Relaxed structures from a DFT study of N on O's site next to N on O's site in HfZrO4 (Pc); polar orthorhombic phase, Hf and Zr in alternate (001) planes, at a 4-fold site of O

They can include metastable forms, forms that only their symmetry keeps from distorting, and reference structures, such as a clean host or a free molecule. Many lattices were held, and may come from another functional. Learned potentials proposed many of the starting structures, and made any amorphous part.

A supercell with the defect (16 Hf, 2 N, 62 O and 16 Zr atoms, charge +4), relaxed in r2SCAN:
96
Lattice="10.5309 0 -0.0159 -0.0154 5.0511 10.1562 5.2654 -10.1022 -0.008" pbc="T T T"
Hf 5.461 -8.94 0.036
Hf 13.271 -6.227 0.035
Hf 10.71 -8.988 0.062
Hf 5.292 -3.884 0.063
Hf 8.103 -1.026 0.187
O 9.255 -4.826 1.13
O 6.6 -5.293 1.164
O 11.891 -5.214 1.248
O 1.447 -0.168 1.237
O 3.976 -4.896 1.294
O 4.063 0.164 1.282
O 9.36 0.205 1.344
O 6.686 -0.159 1.418
O 8.571 -7.194 1.73
O 11.236 -2.851 1.712
O 5.978 -7.957 1.819
O 11.24 -7.922 1.793
O 13.817 -7.258 1.805
O 3.331 -2.176 1.765
O 5.839 -2.967 1.946
O 8.593 -2.119 1.93
Zr 7.696 -3.915 2.397
Zr 5.094 -6.266 2.516
Zr 10.343 -6.209 2.453
Zr 13.007 -3.85 2.536
Zr 2.538 1.185 2.508
Zr 5.096 -1.206 2.634
Zr 10.457 -1.191 2.556
Zr 7.752 1.224 2.69
O 9.127 -4.86 3.721
O 6.491 -5.313 3.772
O 11.782 -5.273 3.777
O 3.872 -4.872 3.825
O 1.317 -0.2 3.809
O 9.194 0.113 3.923
O 3.879 0.214 3.867
O 6.495 -0.237 4.098
O 7.224 -7.88 4.308
O 15.03 -7.298 4.303
O 9.792 -7.207 4.292
O 7.173 -3.022 4.254
O 12.444 -2.862 4.332
O 9.867 -2.284 4.297
O 12.387 -7.882 4.382
O 4.5 -2.225 4.361
Hf 8.135 -1.502 4.909
Hf 13.348 -6.209 5.037
Hf 8.078 -6.147 5.018
Hf 10.747 -3.966 5.021
Hf 5.422 -3.915 5.014
Hf 10.895 1.248 4.978
Hf 2.837 -1.2 5.12
Hf 5.355 1.301 5.121
N 8.822 0.805 6.035
O 11.949 -5.312 6.336
O 6.695 -5.172 6.33
O 9.298 -4.846 6.297
O 14.62 -4.844 6.35
O 11.906 -0.182 6.346
N 7.837 0.33 6.278
O 4.211 0.09 6.402
O 6.109 -2.647 6.674
O 11.265 -2.991 6.805
O 8.735 -2.027 6.804
O 0.702 2.197 6.822
O 3.403 2.817 6.77
O 3.318 -2.212 6.938
O 8.62 2.95 6.884
O 6.059 2.12 6.993
Zr 10.336 -6.234 7.599
Zr 15.686 -6.207 7.595
Zr 13.011 -3.948 7.605
Zr 7.744 -3.801 7.575
Zr 2.483 1.202 7.626
Zr 5.044 -1.301 7.789
Zr 10.61 -1.467 7.868
Zr 7.819 1.648 8.222
O 9.174 0.137 8.713
O 6.479 -0.013 8.778
O 6.499 -5.169 8.869
O 9.121 -4.845 8.866
O 11.779 -0.136 8.922
O 11.79 -5.275 8.962
O 14.414 -4.845 8.952
O 3.785 0.169 8.952
O 12.227 -2.722 9.245
O 7.022 -2.727 9.272
O 1.79 2.303 9.323
O 9.533 2.732 9.308
O 4.473 2.834 9.373
O 9.696 -2.283 9.483
O 4.435 -2.221 9.511
O 7.056 2.28 9.905
Hf 8.017 -1.144 10.071
Hf 10.703 1.194 10.117
Hf 2.801 3.895 10.142

A supercell with the defect (16 Hf, 2 N, 62 O and 16 Zr atoms, charge +4), relaxed in HSE06:
96
Lattice="10.5309 0 -0.0159 -0.0154 5.0511 10.1562 5.2654 -10.1022 -0.008" pbc="T T T"
Hf 5.455 -8.934 0.041
Hf 13.27 -6.227 0.046
Hf 10.704 -8.981 0.075
Hf 5.292 -3.88 0.069
Hf 8.097 -1.028 0.192
O 9.263 -4.839 1.143
O 6.612 -5.279 1.173
O 1.454 -0.158 1.239
O 11.9 -5.204 1.26
O 3.986 -4.905 1.302
O 4.072 0.152 1.288
O 9.368 0.193 1.342
O 6.697 -0.147 1.425
O 8.59 -7.212 1.717
O 11.251 -2.836 1.707
O 5.989 -7.941 1.806
O 11.253 -7.906 1.781
O 13.829 -7.271 1.797
O 3.345 -2.192 1.757
O 5.858 -2.95 1.929
O 8.603 -2.139 1.903
Zr 7.697 -3.92 2.409
Zr 5.092 -6.268 2.527
Zr 10.345 -6.212 2.468
Zr 13.008 -3.847 2.548
Zr 2.538 1.184 2.505
Zr 5.099 -1.21 2.642
Zr 10.452 -1.189 2.558
Zr 7.757 1.225 2.697
O 9.115 -4.875 3.727
O 6.479 -5.305 3.781
O 11.773 -5.263 3.787
O 3.863 -4.883 3.834
O 1.308 -0.189 3.803
O 9.185 0.095 3.916
O 3.871 0.205 3.864
O 6.49 -0.231 4.098
O 7.162 -3.015 4.244
O 7.224 -7.868 4.285
O 15.023 -7.312 4.289
O 9.788 -7.216 4.282
O 12.44 -2.851 4.32
O 9.855 -2.303 4.273
O 4.497 -2.234 4.35
O 12.385 -7.88 4.375
Hf 8.142 -1.517 4.901
Hf 8.08 -6.149 5.03
Hf 10.752 -3.959 5.035
Hf 5.42 -3.913 5.031
Hf 10.916 1.263 4.974
Hf 13.347 -6.216 5.054
Hf 2.842 -1.202 5.127
Hf 5.349 1.303 5.122
N 8.83 0.801 6.03
O 11.961 -5.296 6.347
O 6.707 -5.16 6.338
O 9.313 -4.859 6.306
O 11.929 -0.157 6.347
N 7.857 0.332 6.277
O 14.628 -4.855 6.359
O 4.229 0.078 6.401
O 6.107 -2.647 6.683
O 11.281 -2.967 6.795
O 8.742 -2.041 6.788
O 0.718 2.22 6.805
O 3.416 2.802 6.76
O 3.33 -2.224 6.927
O 8.63 2.936 6.887
O 6.068 2.132 6.982
Zr 10.335 -6.239 7.609
Zr 15.679 -6.209 7.605
Zr 13.008 -3.939 7.614
Zr 7.742 -3.799 7.588
Zr 2.479 1.213 7.64
Zr 5.039 -1.303 7.793
Zr 10.613 -1.473 7.888
Zr 7.815 1.647 8.225
O 9.155 0.125 8.722
O 6.465 -0.003 8.783
O 6.48 -5.157 8.87
O 9.101 -4.864 8.868
O 11.764 -0.124 8.928
O 11.77 -5.248 8.966
O 14.397 -4.854 8.954
O 3.773 0.158 8.954
O 12.207 -2.696 9.226
O 7.013 -2.718 9.266
O 1.774 2.313 9.311
O 9.524 2.72 9.301
O 4.454 2.818 9.357
O 9.678 -2.303 9.46
O 4.418 -2.232 9.496
O 7.032 2.31 9.867
Hf 8.015 -1.151 10.083
Hf 10.699 1.199 10.136
Hf 2.796 3.887 10.15

A supercell with the defect (16 Hf, 2 N, 62 O and 16 Zr atoms, charge +4), relaxed in PBEsol:
96
Lattice="10.5309 0 -0.0159 -0.0154 5.0511 10.1562 5.2654 -10.1022 -0.008" pbc="T T T"
Hf 5.459 -8.942 0.036
Hf 13.268 -6.225 0.036
Hf 10.707 -8.995 0.067
Hf 5.292 -3.884 0.062
Hf 8.102 -1.026 0.185
O 9.254 -4.829 1.141
O 6.598 -5.292 1.174
O 1.444 -0.168 1.245
O 11.888 -5.21 1.255
O 3.974 -4.898 1.3
O 4.061 0.161 1.294
O 6.684 -0.16 1.428
O 9.357 0.205 1.351
O 8.572 -7.199 1.731
O 11.241 -2.844 1.708
O 5.981 -7.951 1.815
O 11.248 -7.914 1.783
O 13.82 -7.26 1.802
O 3.338 -2.181 1.763
O 5.844 -2.962 1.944
O 8.603 -2.13 1.914
Zr 7.693 -3.916 2.399
Zr 5.09 -6.264 2.516
Zr 10.337 -6.209 2.451
Zr 13.001 -3.85 2.532
Zr 2.531 1.183 2.511
Zr 5.093 -1.206 2.638
Zr 10.449 -1.189 2.557
Zr 7.748 1.225 2.691
O 9.125 -4.857 3.726
O 6.49 -5.31 3.777
O 11.78 -5.275 3.777
O 3.872 -4.867 3.824
O 1.311 -0.201 3.813
O 9.186 0.112 3.923
O 3.872 0.213 3.873
O 6.49 -0.229 4.104
O 7.172 -3.016 4.249
O 7.225 -7.878 4.3
O 15.03 -7.294 4.294
O 9.791 -7.207 4.283
O 12.443 -2.864 4.323
O 9.863 -2.281 4.293
O 12.385 -7.881 4.378
O 4.503 -2.222 4.361
Hf 8.134 -1.497 4.925
Hf 13.348 -6.206 5.03
Hf 8.08 -6.147 5.019
Hf 10.746 -3.966 5.018
Hf 5.424 -3.915 5.015
Hf 10.895 1.248 4.978
Hf 2.837 -1.199 5.122
Hf 5.353 1.302 5.125
N 8.834 0.847 6.02
O 11.949 -5.314 6.343
O 6.695 -5.169 6.338
O 9.301 -4.85 6.308
N 7.862 0.328 6.289
O 14.618 -4.854 6.354
O 11.916 -0.174 6.354
O 4.211 0.085 6.413
O 6.114 -2.645 6.672
O 11.276 -2.984 6.791
O 8.744 -2.039 6.814
O 0.712 2.206 6.818
O 3.414 2.808 6.762
O 3.327 -2.223 6.934
O 8.626 2.936 6.872
O 6.065 2.12 6.993
Zr 10.333 -6.237 7.599
Zr 15.683 -6.208 7.595
Zr 13.005 -3.951 7.6
Zr 7.74 -3.802 7.577
Zr 2.483 1.199 7.623
Zr 5.04 -1.307 7.792
Zr 10.619 -1.484 7.891
Zr 7.819 1.64 8.22
O 9.171 0.128 8.723
O 6.473 -0.012 8.786
O 6.496 -5.171 8.873
O 9.117 -4.849 8.871
O 11.777 -0.132 8.926
O 11.787 -5.268 8.965
O 14.411 -4.847 8.952
O 3.78 0.166 8.956
O 12.204 -2.706 9.218
O 7.01 -2.724 9.265
O 1.787 2.302 9.317
O 9.524 2.727 9.293
O 4.471 2.834 9.366
O 9.682 -2.294 9.488
O 4.421 -2.227 9.506
O 7.049 2.285 9.897
Hf 8.012 -1.143 10.073
Hf 10.699 1.196 10.117
Hf 2.799 3.892 10.143

A supercell with the defect (16 Hf, 2 N, 62 O and 16 Zr atoms, charge +4), relaxed in RPBE:
96
Lattice="10.5309 0 -0.0159 -0.0154 5.0511 10.1562 5.2654 -10.1022 -0.008" pbc="T T T"
Hf 10.718 -8.991 0.045
Hf 5.47 -8.941 0.029
Hf 13.272 -6.236 0.024
Hf 5.288 -3.89 0.057
Hf 8.109 -1.025 0.183
O 9.244 -4.813 1.119
O 6.585 -5.312 1.154
O 11.88 -5.225 1.238
O 1.436 -0.181 1.235
O 3.961 -4.887 1.29
O 4.052 0.175 1.278
O 9.348 0.221 1.344
O 6.67 -0.175 1.415
O 8.557 -7.184 1.743
O 11.219 -2.859 1.723
O 5.969 -7.972 1.844
O 11.226 -7.937 1.813
O 13.808 -7.25 1.821
O 3.318 -2.163 1.784
O 5.821 -2.982 1.977
O 8.581 -2.099 1.973
Zr 10.336 -6.21 2.435
Zr 7.69 -3.913 2.381
Zr 5.09 -6.265 2.503
Zr 12.996 -3.851 2.52
Zr 2.536 1.184 2.502
Zr 5.09 -1.199 2.625
Zr 10.456 -1.185 2.551
Zr 7.741 1.219 2.678
O 9.137 -4.841 3.705
O 6.501 -5.327 3.754
O 11.786 -5.287 3.759
O 3.877 -4.856 3.807
O 1.324 -0.215 3.804
O 9.199 0.139 3.919
O 3.886 0.227 3.86
O 6.497 -0.247 4.089
O 7.244 -7.905 4.329
O 15.051 -7.268 4.321
O 9.807 -7.186 4.304
O 7.198 -3.048 4.274
O 12.462 -2.889 4.348
O 9.9 -2.249 4.326
O 12.395 -7.891 4.382
O 4.516 -2.202 4.38
Hf 8.135 -1.494 4.901
Hf 13.347 -6.202 5.019
Hf 8.075 -6.145 5.005
Hf 10.743 -3.974 5.008
Hf 5.419 -3.916 4.998
Hf 10.881 1.243 4.975
Hf 2.83 -1.2 5.114
Hf 5.357 1.301 5.114
N 8.805 0.811 6.045
O 11.931 -5.327 6.328
O 6.675 -5.188 6.324
O 9.278 -4.832 6.293
O 14.605 -4.83 6.343
O 11.868 -0.205 6.344
N 7.804 0.33 6.277
O 4.187 0.102 6.401
O 6.099 -2.653 6.687
O 11.242 -3.013 6.832
O 8.713 -2.01 6.819
O 0.685 2.18 6.845
O 3.389 2.828 6.792
O 8.607 2.96 6.887
O 3.297 -2.2 6.962
O 6.047 2.109 7.01
Zr 10.333 -6.23 7.587
Zr 15.681 -6.202 7.581
Zr 13.008 -3.959 7.599
Zr 7.739 -3.809 7.559
Zr 2.477 1.192 7.608
Zr 10.586 -1.447 7.824
Zr 5.038 -1.293 7.774
Zr 7.81 1.656 8.222
O 9.182 0.158 8.685
O 6.489 -0.027 8.757
O 11.808 -5.316 8.948
O 6.513 -5.19 8.857
O 9.138 -4.822 8.856
O 14.431 -4.829 8.941
O 11.784 -0.162 8.907
O 3.787 0.185 8.941
O 7.062 -2.761 9.289
O 12.285 -2.784 9.288
O 1.818 2.277 9.336
O 9.548 2.752 9.313
O 4.507 2.861 9.393
O 4.479 -2.188 9.527
O 9.741 -2.243 9.499
O 7.093 2.236 9.957
Hf 8.02 -1.139 10.054
Hf 10.706 1.189 10.097
Hf 2.807 3.898 10.132
